Relaxed structures: Fm-3m ScS(100) on Pmmn CuTe(001)

10 cells of ScS(100) on 11 of CuTe(001), with [011] along [2-10]; the film is strained by +2.7% and +0.7% in the plane and −0.3% along its normal. The learned potential PET-MAD placed the film on the substrate, for up to three pairs of terminations. DFT then relaxed up to 6 Å on each side of the interface, with the rest of the substrate held and the rest of the film rigid, and the same atoms of each slab alone.

The interface (44 Cu, 50 S, 50 Sc and 44 Te atoms), relaxed in r2SCAN+rVV10:
188
Lattice="-6.3897 3.9844 0 -9.5846 -15.9377 0 0 0 38.4" pbc="T T F"
Te -14.379 -11.966 7.147
Te -11.184 -11.966 7.147
Te -7.99 -11.966 7.147
Te -11.184 -7.982 7.147
Te -7.989 -7.982 7.147
Te -11.184 -3.997 7.147
Te -7.989 -3.997 7.147
Te -4.795 -3.997 7.147
Te -7.989 -0.013 7.147
Te -4.795 -0.013 7.147
Te -1.6 -0.013 7.147
Cu -11.181 -13.959 8.81
Cu -14.375 -9.975 8.81
Cu -11.181 -9.975 8.81
Cu -7.986 -9.975 8.81
Cu -11.181 -5.99 8.81
Cu -7.986 -5.99 8.81
Cu -4.791 -5.99 8.81
Cu -7.986 -2.006 8.81
Cu -4.791 -2.006 8.81
Cu -1.596 -2.006 8.81
Cu -4.791 1.979 8.81
Cu -12.774 -11.962 9.329
Cu -9.579 -11.962 9.329
Cu -12.774 -7.977 9.329
Cu -9.579 -7.977 9.329
Cu -6.384 -7.977 9.329
Cu -9.579 -3.993 9.329
Cu -6.384 -3.993 9.329
Cu -3.189 -3.993 9.329
Cu -6.384 -0.008 9.329
Cu -3.189 -0.008 9.329
Cu -6.384 3.976 9.329
Te -9.587 -13.953 10.982
Te -12.782 -9.969 10.982
Te -9.587 -9.969 10.982
Te -6.393 -9.969 10.982
Te -9.587 -5.984 10.982
Te -6.393 -5.984 10.982
Te -9.587 -2 10.982
Te -6.393 -2 10.982
Te -3.198 -2 10.982
Te -6.393 1.985 10.982
Te -3.198 1.985 10.982
Te -11.179 -11.978 14.089
Te -14.329 -11.945 14.079
Te -7.955 -11.939 14.104
Te -11.184 -7.964 14.077
Te -7.936 -7.996 14.064
Te -11.145 -4.026 14.126
Te -7.948 -3.977 14.094
Te -4.782 -3.996 14.091
Te -7.94 -0.05 14.072
Te -4.762 -0.011 14.141
Te -1.61 0.03 14.066
Cu -1.568 -2.002 15.626
Cu -11.136 -13.94 15.725
Cu -14.369 -9.96 15.706
Cu -11.146 -9.964 15.671
Cu -8.019 -9.967 15.725
Cu -7.922 -5.996 15.663
Cu -4.796 -5.995 15.712
Cu -7.963 -2.01 15.724
Cu -4.694 -2.01 15.742
Cu -4.845 2.002 15.714
Cu -11.103 -6 15.751
Cu -9.588 -15.893 16.167
Cu -9.572 -11.956 16.235
Cu -9.543 -7.987 16.154
Cu -3.154 -4.056 16.195
Cu -12.773 -12.001 16.255
Cu -12.748 -7.958 16.271
Cu -6.39 -7.992 16.265
Cu -9.525 -4.027 16.252
Cu -6.342 -3.935 16.255
Cu -6.398 0.008 16.26
Cu -3.116 -0.024 16.286
Te -9.47 -13.914 17.933
Te -12.72 -10.011 17.887
Te -9.65 -9.931 17.872
Te -6.359 -9.949 17.942
Te -9.459 -6.095 17.882
Te -6.399 -5.906 17.897
Te -3.066 -2.152 17.889
Te -9.646 -2.085 17.926
Te -6.299 -1.91 17.947
Te -3.236 1.926 17.938
Te -6.439 2.124 17.859
Sc -8.212 -13.071 20.842
Sc -4.345 -6.575 20.808
S -13.953 -11.638 20.882
Sc -11.418 -10.964 20.901
Sc -6.281 -9.832 20.904
S -12.026 -8.401 20.897
Sc -9.478 -7.815 20.908
S -6.923 -7.267 20.927
Sc -7.535 -4.683 20.936
S -5.001 -4.036 20.873
Sc -2.478 -3.407 20.923
Sc -5.659 -1.49 20.871
S -3.085 -0.815 20.935
Sc -0.511 -0.273 20.92
Sc -3.708 1.752 20.888
S -10.771 -13.582 20.985
S -8.829 -10.452 20.983
S -10.119 -5.187 20.963
S -8.188 -2.053 20.997
S -6.285 1.091 20.957
Sc -10.762 -13.613 23.521
S -8.191 -13.017 23.462
Sc -13.963 -11.628 23.484
S -11.398 -11.014 23.479
Sc -8.823 -10.417 23.52
S -6.277 -9.822 23.501
Sc -12.014 -8.408 23.489
S -9.477 -7.829 23.478
Sc -6.94 -7.252 23.5
S -4.37 -6.629 23.458
Sc -10.117 -5.241 23.511
S -7.552 -4.647 23.493
Sc -5 -4.042 23.48
S -2.451 -3.442 23.49
Sc -8.191 -2.054 23.525
S -5.633 -1.458 23.484
Sc -3.072 -0.839 23.501
S -0.528 -0.262 23.487
Sc -6.286 1.133 23.509
S -3.732 1.734 23.493
S -10.754 -13.607 26.09
Sc -8.198 -13.009 26.09
S -13.948 -11.614 26.09
Sc -11.393 -11.017 26.09
S -8.837 -10.419 26.09
Sc -6.281 -9.821 26.09
S -12.031 -8.427 26.09
Sc -9.476 -7.829 26.09
S -6.92 -7.231 26.09
Sc -4.364 -6.634 26.09
S -10.114 -5.239 26.09
Sc -7.559 -4.642 26.09
S -5.003 -4.044 26.09
Sc -2.447 -3.446 26.09
S -8.198 -2.052 26.09
Sc -5.642 -1.454 26.09
S -3.086 -0.856 26.09
Sc -0.53 -0.259 26.09
S -6.281 1.136 26.09
Sc -3.725 1.734 26.09
S -8.198 -13.013 28.625
S -11.393 -11.021 28.625
S -6.282 -9.826 28.625
S -9.476 -7.834 28.625
S -4.365 -6.638 28.625
S -7.56 -4.646 28.625
S -2.448 -3.451 28.625
S -5.643 -1.459 28.625
S -0.531 -0.263 28.625
S -3.726 1.729 28.625
Sc -10.753 -13.61 28.698
Sc -13.948 -11.618 28.698
Sc -8.836 -10.422 28.698
Sc -12.031 -8.43 28.698
Sc -6.919 -7.235 28.698
Sc -10.114 -5.243 28.698
Sc -5.003 -4.047 28.698
Sc -8.197 -2.055 28.698
Sc -3.085 -0.86 28.698
Sc -6.28 1.133 28.698
Sc -8.2 -13.013 31.081
Sc -11.395 -11.02 31.081
Sc -6.283 -9.825 31.081
Sc -9.478 -7.833 31.081
Sc -4.366 -6.638 31.081
Sc -7.561 -4.645 31.081
Sc -2.449 -3.45 31.081
Sc -5.644 -1.458 31.081
Sc -0.532 -0.263 31.081
Sc -3.727 1.73 31.081
S -10.755 -13.61 31.366
S -13.95 -11.618 31.366
S -8.838 -10.422 31.366
S -12.033 -8.43 31.366
S -6.921 -7.235 31.366
S -10.116 -5.243 31.366
S -5.004 -4.047 31.366
S -8.199 -2.055 31.366
S -3.087 -0.86 31.366
S -6.282 1.133 31.366

The strained slab of Fm-3m ScS(100) alone (50 S and 50 Sc atoms), relaxed in r2SCAN+rVV10:
100
Lattice="-6.3897 3.9844 0 -9.5846 -15.9377 0 0 0 24" pbc="T T F"
S -10.746 -13.613 6.69
S -13.941 -11.621 6.69
S -8.829 -10.425 6.69
S -12.024 -8.433 6.69
S -6.912 -7.238 6.69
S -10.107 -5.246 6.69
S -4.995 -4.05 6.69
S -8.19 -2.058 6.69
S -3.078 -0.863 6.69
S -6.273 1.13 6.69
Sc -8.19 -13.015 7.013
Sc -11.386 -11.024 7.012
Sc -6.273 -9.828 7.013
Sc -9.468 -7.835 7.012
Sc -4.357 -6.641 7.012
Sc -7.551 -4.648 7.012
Sc -2.44 -3.453 7.013
Sc -5.634 -1.46 7.013
Sc -0.522 -0.264 7.012
Sc -3.717 1.727 7.012
Sc -10.744 -13.612 9.363
Sc -13.94 -11.619 9.363
Sc -8.827 -10.426 9.363
Sc -12.024 -8.432 9.363
Sc -6.91 -7.239 9.363
Sc -10.107 -5.245 9.363
Sc -4.994 -4.049 9.363
Sc -8.188 -2.057 9.363
Sc -3.078 -0.863 9.363
Sc -6.272 1.128 9.363
S -8.189 -13.015 9.464
S -11.384 -11.022 9.464
S -6.272 -9.827 9.465
S -9.467 -7.835 9.464
S -4.355 -6.639 9.464
S -7.55 -4.648 9.464
S -2.438 -3.452 9.464
S -5.633 -1.46 9.464
S -0.521 -0.265 9.464
S -3.716 1.728 9.464
S -10.744 -13.609 12.005
Sc -8.188 -13.011 12.005
S -13.939 -11.617 12.005
Sc -11.383 -11.019 12.005
S -8.827 -10.421 12.005
Sc -6.271 -9.824 12.005
S -12.022 -8.429 12.005
Sc -9.466 -7.832 12.005
S -6.91 -7.234 12.005
Sc -4.354 -6.636 12.005
S -10.105 -5.242 12.005
Sc -7.549 -4.644 12.005
S -4.993 -4.046 12.005
Sc -2.437 -3.449 12.005
S -8.188 -2.054 12.005
Sc -5.632 -1.457 12.005
S -3.076 -0.859 12.005
Sc -0.52 -0.261 12.005
S -6.271 1.133 12.005
Sc -3.715 1.731 12.005
S -8.189 -13.016 14.539
S -11.384 -11.024 14.539
S -6.272 -9.828 14.539
S -9.467 -7.836 14.539
S -4.355 -6.641 14.539
S -7.55 -4.649 14.539
S -2.438 -3.453 14.539
S -5.633 -1.461 14.539
S -0.521 -0.266 14.539
S -3.716 1.726 14.539
Sc -10.744 -13.612 14.612
Sc -13.939 -11.62 14.612
Sc -8.827 -10.425 14.612
Sc -12.022 -8.433 14.612
Sc -6.91 -7.237 14.612
Sc -10.105 -5.245 14.612
Sc -4.993 -4.05 14.612
Sc -8.188 -2.058 14.612
Sc -3.076 -0.862 14.612
Sc -6.271 1.13 14.612
Sc -8.191 -13.015 16.995
Sc -11.386 -11.023 16.995
Sc -6.274 -9.828 16.995
Sc -9.469 -7.835 16.995
Sc -4.357 -6.64 16.995
Sc -7.552 -4.648 16.995
Sc -2.44 -3.453 16.995
Sc -5.635 -1.46 16.995
Sc -0.523 -0.265 16.995
Sc -3.718 1.727 16.995
S -10.745 -13.612 17.28
S -13.94 -11.62 17.28
S -8.829 -10.425 17.28
S -12.023 -8.433 17.28
S -6.912 -7.237 17.28
S -10.107 -5.245 17.28
S -4.995 -4.05 17.28
S -8.19 -2.058 17.28
S -3.078 -0.862 17.28
S -6.273 1.13 17.28
